Relaxed surfaces of SbPdO4 (Cmmm)

Miller indices refer to the conventional cell with roughly a = 6.5 Å, b = 6.9 Å, c = 3.1 Å. A slab's termination, or an adsorbate's site, needn't be the most stable one. Unless it was free, the lattice is the bulk crystal's, which may come from another functional.

A (010) slab (16 O, 4 Pd and 4 Sb atoms), relaxed in r2SCAN:
24
Lattice="3.2046 0 0 0 6.5007 0 0 0 26.8266" pbc="T T F"
O 1.602 3.25 7.18
Pd 1.602 0 8.343
O 0 1.259 8.32
Sb 0 3.25 8.333
O 0 5.242 8.32
O 1.602 3.25 9.694
O 1.602 0 10.59
O 0 1.98 11.746
Pd 1.602 3.25 11.707
O 0 4.52 11.746
Sb 0 0 11.795
O 1.602 0 13.101
O 1.602 3.25 13.724
Sb 0 3.25 15.031
Pd 1.602 0 15.118
O 0 1.27 15.08
O 0 5.231 15.08
O 1.602 3.25 16.236
O 1.602 0 17.132
Sb 0 0 18.494
O 0 1.991 18.509
Pd 1.602 3.25 18.485
O 0 4.509 18.509
O 1.602 0 19.646
